Relaxed surfaces of SmTc2Ge2 (I4/mmm)

Miller indices refer to the conventional cell with roughly a = 4.1 Å, c = 10.9 Å. A slab's termination, or an adsorbate's site, needn't be the most stable one. Unless it was free, the lattice is the bulk crystal's, which may come from another functional.

A (001) slab (8 Ge, 4 Sm and 8 Tc atoms, net moment 8.6 μB), relaxed in r2SCAN with the first 6 atoms held:
20
Lattice="5.8411 0 0 0 5.8411 0 0 0 26.2997" pbc="T T F"
Ge 0 0 11.865
Ge 2.921 2.921 11.865
Sm 2.921 0 13.15
Sm 0 2.921 13.15
Ge 0 0 14.434
Ge 2.921 2.921 14.434
Sm 0 0 8.222
Ge 2.921 0 8.984
Ge 0 2.921 8.984
Tc 1.493 1.493 10.456
Tc 4.348 1.493 10.456
Tc 1.493 4.348 10.456
Tc 4.348 4.348 10.456
Tc 1.428 1.428 15.844
Tc 4.414 1.428 15.844
Tc 1.428 4.414 15.844
Tc 4.414 4.414 15.844
Ge 2.921 0 17.316
Ge 0 2.921 17.316
Sm 2.921 2.921 18.078

A (001) slab (4 Ge, 2 Sm and 4 Tc atoms, net moment 4.3 μB), relaxed in r2SCAN with the first 5 atoms held:
10
Lattice="4.1303 0 0 0 4.1303 0 0 0 25.0151" pbc="T T F"
Tc 2.065 0 10.44
Tc 0 2.065 10.44
Ge 0 0 11.865
Sm 2.065 2.065 13.15
Ge 0 0 14.434
Sm 0 0 8.135
Ge 2.065 2.065 8.885
Tc 2.065 0 15.802
Tc 0 2.065 15.802
Ge 2.065 2.065 17.152

A (103) slab (8 Ge, 4 Sm and 8 Tc atoms, net moment 4.5 μB), relaxed in r2SCAN with the first 10 atoms held:
20
Lattice="4.1303 0 0 -2.0651 8.2315 0 0 0 24.9782" pbc="T T F"
Tc 0 6.907 10.449
Ge 0 4.414 10.736
Sm 2.065 2.014 11.129
Ge 2.065 7.846 11.522
Tc 2.065 5.353 11.809
Tc 0 3.799 13.169
Ge 0 1.306 13.456
Sm 0 7.137 13.849
Ge 2.065 4.737 14.242
Tc 2.065 2.244 14.529
Ge 0 7.11 7.916
Tc 2.065 1.332 8.342
Sm 2.065 5.02 8.513
Ge 0 2.788 8.574
Tc 0 0.209 9.072
Tc 0 0.711 15.906
Ge 2.065 6.363 16.404
Sm 0 4.132 16.465
Tc 0 7.82 16.636
Ge 2.065 2.042 17.062

A (104) slab (20 Ge, 10 Sm and 20 Tc atoms, net moment 10.5 μB), relaxed in r2SCAN with the first 15 atoms held:
50
Lattice="4.1303 0 0 0 19.7597 0 0 0 26.9066" pbc="T T F"
Tc 0 9.16 12.32
Sm 2.065 14.1 12.32
Ge 0 16.531 12.262
Tc 0 19.04 12.32
Ge 0 11.668 12.379
Ge 2.065 4.924 13.394
Ge 2.065 0.062 13.512
Sm 0 2.493 13.453
Tc 2.065 7.433 13.453
Tc 2.065 17.313 13.453
Ge 0 13.078 14.527
Tc 0 5.706 14.586
Ge 0 8.215 14.645
Sm 2.065 10.646 14.586
Tc 0 15.586 14.586
Ge 0 3.29 8.203
Tc 0 5.73 8.222
Ge 2.065 11.426 8.737
Ge 2.065 7.084 8.801
Tc 2.065 4.549 9.046
Sm 0 9.291 9.028
Tc 2.065 13.803 9.464
Ge 0 19.531 9.828
Ge 0 15.199 9.9
Tc 0 12.588 10.041
Sm 2.065 17.401 10.134
Tc 0 2.207 10.379
Tc 2.065 0.848 11.103
Sm 0 5.909 11.145
Ge 2.065 8.354 11.131
Tc 2.065 10.873 11.224
Ge 2.065 3.437 11.257
Ge 2.065 1.483 15.648
Tc 2.065 13.923 15.636
Sm 0 18.88 15.738
Tc 2.065 4.051 15.846
Ge 2.065 16.435 15.781
Tc 0 2.704 16.505
Sm 2.065 7.357 16.695
Tc 0 12.149 16.855
Ge 0 9.539 17.013
Ge 0 5.209 17.083
Tc 2.065 10.938 17.44
Tc 2.065 0.519 17.937
Sm 0 15.482 17.867
Ge 2.065 13.336 18.118
Ge 2.065 17.678 18.13
Tc 0 19.063 18.593
Sm 2.065 3.792 18.797
Ge 0 1.774 18.991

A (105) slab (24 Ge, 12 Sm and 24 Tc atoms, net moment 13.5 μB), relaxed in r2SCAN with the first 26 atoms held:
60
Lattice="8.2605 0 0 -2.0651 11.6617 0 0 0 26.9775" pbc="T T F"
Ge 0 1.922 11.392
Ge 4.13 1.922 11.392
Sm 2.065 4.347 11.569
Sm 6.195 4.347 11.569
Ge 0 6.773 11.747
Ge 4.13 6.773 11.747
Tc 0 9.264 12.049
Tc 4.13 9.264 12.049
Tc 2.065 7.435 13.009
Tc 6.195 7.435 13.009
Ge 2.065 9.926 13.311
Ge 6.195 9.926 13.311
Sm 2.065 0.69 13.489
Sm 6.195 0.69 13.489
Ge 0 3.116 13.666
Ge 4.13 3.116 13.666
Tc 0 5.607 13.969
Tc 4.13 5.607 13.969
Tc 2.065 3.778 14.928
Tc 6.195 3.778 14.928
Ge 2.065 6.269 15.231
Ge 6.195 6.269 15.231
Sm 0 8.695 15.408
Sm 4.13 8.695 15.408
Ge 2.065 11.121 15.586
Ge 6.195 11.121 15.586
Sm 6.199 11.614 8.039
Ge 2.111 1.946 8.101
Ge 6.152 1.954 8.116
Tc 2.052 4.381 8.686
Tc 6.208 4.384 8.676
Tc 0.005 3.144 9.255
Tc 4.124 3.121 9.262
Ge -0.004 5.732 9.293
Ge 4.134 5.699 9.304
Ge 0.014 10.056 9.635
Ge 4.117 10.058 9.636
Sm 2.068 7.879 9.75
Sm 6.193 7.893 9.787
Tc 2.056 0.822 10.398
Tc 6.203 0.818 10.401
Tc 2.063 11.029 10.994
Tc 6.198 11.053 10.984
Tc -0.003 1.989 15.993
Tc 4.133 2.013 15.984
Tc 2.057 0.562 16.576
Tc 6.204 0.559 16.579
Sm 0.002 5.149 17.191
Sm 4.127 5.164 17.227
Ge 2.078 2.985 17.342
Ge 6.181 2.986 17.343
Ge 2.061 7.343 17.673
Ge 6.199 7.311 17.685
Tc 2.071 9.921 17.715
Tc 6.19 9.899 17.723
Tc -0.013 8.659 18.301
Tc 4.143 8.661 18.291
Sm -0.004 1.429 18.938
Ge 0.044 11.088 18.861
Ge 4.084 11.096 18.877
